Relaxed structures: I4/mmm Mn2Au(001) on P4/mmm TiAlN2(001) [rock salt (100)]

4 cells of Mn2Au(001) on 5 of TiAlN2(001), with [100] along [120]; the film is strained by −1.1% and −1.1% in the plane and +1.3% along its normal. The learned potential PET-MAD placed the film on the substrate, for up to three pairs of terminations. DFT then relaxed up to 6 Å on each side of the interface, with the rest of the substrate held and the rest of the film rigid, and the same atoms of each slab alone.

The interface (15 Al, 12 Au, 24 Mn, 30 N and 15 Ti atoms), relaxed in r2SCAN+rVV10:
96
Lattice="2.9234 5.8468 0 -5.8468 2.9234 0 0 0 38.4" pbc="T T F"
Ti -1.467 1.46 7.32
N -2.929 2.923 7.27
N -0.005 2.923 7.27
Ti -4.39 4.384 7.32
Ti -1.467 4.384 7.32
Ti 1.457 4.384 7.32
N -2.929 5.846 7.27
N -0.005 5.846 7.27
N 2.918 5.846 7.27
Ti -1.467 7.307 7.32
Al 0 0 9.327
N -1.463 1.462 9.327
Al -2.923 2.924 9.327
Al 0 2.923 9.327
N -4.386 4.385 9.327
N -1.463 4.385 9.327
N 1.461 4.385 9.327
Al -2.923 5.847 9.327
Al 0 5.847 9.327
N -1.463 7.309 9.327
N 0 0 11.407
Ti -1.462 1.462 11.407
N -2.923 2.923 11.407
N 0 2.923 11.407
Ti -4.385 4.385 11.407
Ti -1.462 4.385 11.407
Ti 1.462 4.385 11.407
N -2.923 5.847 11.407
N 0 5.847 11.407
Ti -1.462 7.308 11.407
N -1.462 1.462 13.456
Al -2.907 2.922 13.517
Al -0.002 2.906 13.517
N -4.376 4.38 13.472
N -1.457 4.394 13.472
N 1.456 4.375 13.472
Al -2.924 5.846 13.547
Al 2.907 5.848 13.517
Al 0.001 5.863 13.517
N -1.471 7.314 13.472
N -2.896 2.927 15.471
N 0.004 2.896 15.471
N -2.924 5.846 15.497
N 2.896 5.842 15.47
N -0.005 5.873 15.47
Ti -4.416 4.321 15.706
Ti -1.399 4.354 15.706
Ti 1.398 4.415 15.705
Ti -1.431 7.371 15.705
Ti -1.461 1.46 15.82
Al -2.924 5.848 17.436
N 1.372 4.05 17.666
N -4.05 4.296 17.667
N -1.372 4.723 17.666
N -1.799 7.399 17.665
N -1.458 1.453 17.791
Al 0.431 2.426 18.388
Al -2.425 3.361 18.395
Al 2.423 5.419 18.385
Al -0.434 6.35 18.391
Mn -1.463 1.468 19.964
Mn -4.386 2.924 20.02
Mn -0.005 4.384 20.019
Mn -2.926 5.851 20.19
Mn 0.718 2.196 21.332
Mn -2.197 3.647 21.333
Mn 2.192 5.131 21.33
Mn -0.721 6.577 21.331
Au -1.464 1.465 22.771
Au -4.387 2.925 22.795
Au -0.002 4.387 22.794
Au -2.925 5.851 22.833
Mn 0.721 2.191 24.232
Mn -2.191 3.649 24.232
Mn 2.187 5.128 24.232
Mn -0.724 6.583 24.232
Mn -1.464 1.464 25.603
Mn -4.387 2.926 25.603
Mn -0.002 4.388 25.603
Mn -2.925 5.849 25.603
Au 0.729 2.195 27.047
Au -2.194 3.657 27.047
Au 2.191 5.119 27.047
Au -0.733 6.58 27.047
Mn -1.464 1.464 28.491
Mn -4.387 2.926 28.491
Mn -0.002 4.388 28.491
Mn -2.925 5.849 28.491
Mn 0.729 2.195 29.883
Mn -2.194 3.657 29.883
Mn 2.191 5.119 29.883
Mn -0.733 6.58 29.883
Au -1.464 1.464 31.326
Au -4.387 2.926 31.326
Au -0.002 4.388 31.326
Au -2.925 5.849 31.326

The strained slab of I4/mmm Mn2Au(001) alone (12 Au and 24 Mn atoms), relaxed in r2SCAN+rVV10:
36
Lattice="2.9234 5.8468 0 -5.8468 2.9234 0 0 0 25.6" pbc="T T F"
Mn -1.467 1.463 7.109
Mn -4.39 2.925 7.109
Mn -0.005 4.386 7.109
Mn -2.928 5.848 7.109
Mn 0.726 2.194 8.46
Mn -2.197 3.655 8.46
Mn 2.188 5.117 8.46
Mn -0.736 6.579 8.46
Au -1.467 1.463 9.95
Au -4.39 2.925 9.95
Au -0.005 4.386 9.95
Au -2.928 5.848 9.95
Mn 0.726 2.194 11.395
Mn -2.197 3.655 11.395
Mn 2.188 5.117 11.395
Mn -0.736 6.579 11.395
Mn -1.467 1.463 12.774
Mn -4.39 2.925 12.774
Mn -0.005 4.386 12.774
Mn -2.928 5.848 12.774
Au 0.726 2.194 14.218
Au -2.197 3.655 14.218
Au 2.188 5.117 14.218
Au -0.736 6.579 14.218
Mn -1.467 1.463 15.662
Mn -4.39 2.925 15.662
Mn -0.005 4.386 15.662
Mn -2.928 5.848 15.662
Mn 0.726 2.194 17.054
Mn -2.197 3.655 17.054
Mn 2.188 5.117 17.054
Mn -0.736 6.579 17.054
Au -1.467 1.463 18.498
Au -4.39 2.925 18.498
Au -0.005 4.386 18.498
Au -2.928 5.848 18.498

The interface (15 Al, 12 Au, 24 Mn, 30 N and 15 Ti atoms), relaxed in r2SCAN+rVV10:
96
Lattice="2.9234 5.8468 0 -5.8468 2.9234 0 0 0 38.4" pbc="T T F"
N -1.466 1.462 7.207
N -4.39 4.386 7.207
N -1.466 4.386 7.207
N 1.457 4.385 7.207
N -1.466 7.309 7.207
Al 0 0.003 7.294
Al -2.924 2.926 7.294
Al 0 2.926 7.294
Al -2.924 5.849 7.294
Al 0 5.849 7.294
N -0.001 0 9.372
Ti -1.462 1.462 9.366
N -2.924 2.923 9.372
N -0.001 2.923 9.372
Ti -4.386 4.385 9.366
Ti -1.462 4.385 9.366
Ti 1.461 4.385 9.366
N -2.924 5.846 9.372
N -0.001 5.846 9.372
Ti -1.462 7.308 9.366
Al 0 0 11.45
N -1.462 1.462 11.45
Al -2.923 2.923 11.45
Al 0 2.923 11.45
N -4.385 4.385 11.45
N -1.462 4.385 11.45
N 1.462 4.385 11.45
Al -2.923 5.847 11.45
Al 0 5.847 11.45
N -1.462 7.308 11.45
N 0.002 0.004 13.515
N -2.92 2.922 13.514
N 0 2.923 13.534
N -2.927 5.848 13.514
N -0.002 5.843 13.515
Ti -1.472 1.454 13.554
Ti -4.377 4.375 13.553
Ti -1.469 4.395 13.553
Ti 1.472 4.392 13.553
Ti -1.462 7.309 13.557
N -1.475 1.446 15.617
Al 0 2.922 15.645
N -4.369 4.372 15.616
N -1.477 4.398 15.616
N 1.474 4.4 15.617
N -1.461 7.308 15.619
Al 0.004 0.01 15.7
Al -2.913 2.921 15.701
Al -2.934 5.849 15.701
Al -0.004 5.837 15.7
N 0 2.923 17.536
N -5.831 2.94 17.656
N -2.908 2.909 17.658
N -0.016 5.83 17.657
N -2.939 5.862 17.657
Ti -1.461 7.309 17.824
Ti -1.408 1.453 17.9
Ti -1.469 4.331 17.902
Ti -4.377 4.438 17.905
Ti 1.407 4.392 17.897
Mn -2.777 2.575 19.666
Mn -5.497 3.059 19.662
Mn -0.351 5.715 19.663
Mn -3.065 6.201 19.661
Mn -0.001 2.933 20.443
Mn -2.911 4.399 21.07
Mn 1.459 5.883 21.076
Mn -1.457 7.316 21.195
Au -2.112 2.243 22.43
Au -5.137 3.747 22.417
Au -0.694 5.047 22.425
Au -3.733 6.565 22.415
Mn -1.459 7.324 23.848
Mn 0.008 2.936 23.92
Mn -2.92 4.406 23.877
Mn 1.469 5.864 23.874
Mn -2.187 2.21 25.238
Mn -5.11 3.671 25.238
Mn -0.725 5.133 25.238
Mn -3.649 6.595 25.238
Au 0.006 2.941 26.682
Au -2.918 4.402 26.682
Au 1.467 5.864 26.682
Au -1.456 7.326 26.682
Mn -2.187 2.21 28.126
Mn -5.11 3.671 28.126
Mn -0.725 5.133 28.126
Mn -3.649 6.595 28.126
Mn 0.006 2.941 29.518
Mn -2.918 4.402 29.518
Mn 1.467 5.864 29.518
Mn -1.456 7.326 29.518
Au -2.187 2.21 30.962
Au -5.11 3.671 30.962
Au -0.725 5.133 30.962
Au -3.649 6.595 30.962

The interface (15 Al, 12 Au, 24 Mn, 30 N and 15 Ti atoms), relaxed in r2SCAN+rVV10:
96
Lattice="2.9234 5.8468 0 -5.8468 2.9234 0 0 0 38.4" pbc="T T F"
N -1.466 1.462 6.965
N -4.39 4.386 6.965
N -1.466 4.386 6.965
N 1.457 4.385 6.965
N -1.466 7.309 6.965
Al 0 0.003 7.052
Al -2.924 2.926 7.052
Al 0 2.926 7.052
Al -2.924 5.849 7.052
Al 0 5.849 7.052
N -0.001 0 9.13
Ti -1.462 1.462 9.124
N -2.924 2.923 9.13
N -0.001 2.923 9.13
Ti -4.386 4.385 9.124
Ti -1.462 4.385 9.124
Ti 1.461 4.385 9.124
N -2.924 5.846 9.13
N -0.001 5.846 9.13
Ti -1.462 7.308 9.124
Al 0 0 11.208
N -1.462 1.462 11.208
Al -2.923 2.923 11.208
Al 0 2.923 11.208
N -4.385 4.385 11.208
N -1.462 4.385 11.208
N 1.462 4.385 11.208
Al -2.923 5.847 11.208
Al 0 5.847 11.208
N -1.462 7.308 11.208
N 0 0 13.281
Ti -1.457 1.463 13.309
N -2.923 2.923 13.281
N 0.001 2.924 13.281
Ti -4.384 4.386 13.296
Ti -1.465 4.384 13.309
Ti 1.464 4.381 13.309
N -2.922 5.847 13.281
N 0.001 5.847 13.284
Ti -1.462 7.313 13.309
N -1.453 1.458 15.379
Al -5.821 2.944 15.43
Al -2.941 2.949 15.43
Al 0.021 2.9 15.431
N -4.384 4.386 15.376
N -1.468 4.391 15.379
N 1.458 4.379 15.379
Al -2.946 5.828 15.431
Al 0.001 5.848 15.403
N -1.456 7.317 15.379
N -5.836 2.919 17.388
N -2.915 2.933 17.388
N -0.004 2.916 17.388
N 0.002 5.848 17.359
N -2.93 5.854 17.388
Ti -1.491 1.477 17.547
Ti -1.429 4.372 17.548
Ti 1.478 4.418 17.548
Ti -1.474 7.279 17.548
Ti -4.383 4.386 17.84
Au -0.695 0.767 20.066
Au -3.685 2.232 20.065
Au 0.764 3.622 20.065
Au -2.228 5.087 20.065
Mn -1.461 2.927 21.424
Mn 0.001 5.85 21.358
Mn -2.922 7.312 21.424
Mn -4.384 4.388 21.462
Mn -0.737 0.734 22.844
Mn -3.653 2.189 22.844
Mn 0.732 3.665 22.844
Mn -2.185 5.12 22.844
Au -1.461 2.927 24.282
Au -4.384 4.389 24.285
Au 0.001 5.85 24.279
Au -2.923 7.312 24.282
Mn -0.73 0.734 25.719
Mn -3.653 2.196 25.719
Mn 0.732 3.658 25.719
Mn -2.192 5.119 25.719
Mn -1.461 2.927 27.11
Mn -4.384 4.389 27.11
Mn 0.001 5.85 27.11
Mn -2.923 7.312 27.11
Au -0.73 0.734 28.554
Au -3.653 2.196 28.554
Au 0.732 3.658 28.554
Au -2.192 5.119 28.554
Mn -1.461 2.927 29.998
Mn -4.384 4.389 29.998
Mn 0.001 5.85 29.998
Mn -2.923 7.312 29.998
Mn -0.73 0.734 31.39
Mn -3.653 2.196 31.39
Mn 0.732 3.658 31.39
Mn -2.192 5.119 31.39

The strained slab of I4/mmm Mn2Au(001) alone (12 Au and 24 Mn atoms), relaxed in r2SCAN+rVV10:
36
Lattice="2.9234 5.8468 0 -5.8468 2.9234 0 0 0 25.6" pbc="T T F"
Au -0.732 0.732 7.164
Au -3.655 2.193 7.164
Au 0.73 3.655 7.164
Au -2.193 5.117 7.164
Mn -1.463 2.924 8.518
Mn -4.386 4.386 8.518
Mn -0.001 5.847 8.518
Mn -2.924 7.309 8.518
Mn -0.732 0.732 9.94
Mn -3.655 2.193 9.94
Mn 0.73 3.655 9.94
Mn -2.193 5.117 9.94
Au -1.463 2.924 11.375
Au -4.386 4.386 11.375
Au -0.001 5.848 11.375
Au -2.924 7.309 11.375
Mn -0.732 0.732 12.826
Mn -3.655 2.193 12.826
Mn 0.73 3.655 12.826
Mn -2.194 5.117 12.826
Mn -1.463 2.924 14.218
Mn -4.386 4.386 14.218
Mn -0.001 5.848 14.218
Mn -2.924 7.309 14.218
Au -0.732 0.732 15.662
Au -3.655 2.193 15.662
Au 0.73 3.655 15.662
Au -2.194 5.117 15.662
Mn -1.463 2.924 17.106
Mn -4.386 4.386 17.106
Mn -0.001 5.848 17.106
Mn -2.924 7.309 17.106
Mn -0.732 0.732 18.498
Mn -3.655 2.193 18.498
Mn 0.73 3.655 18.498
Mn -2.193 5.117 18.498
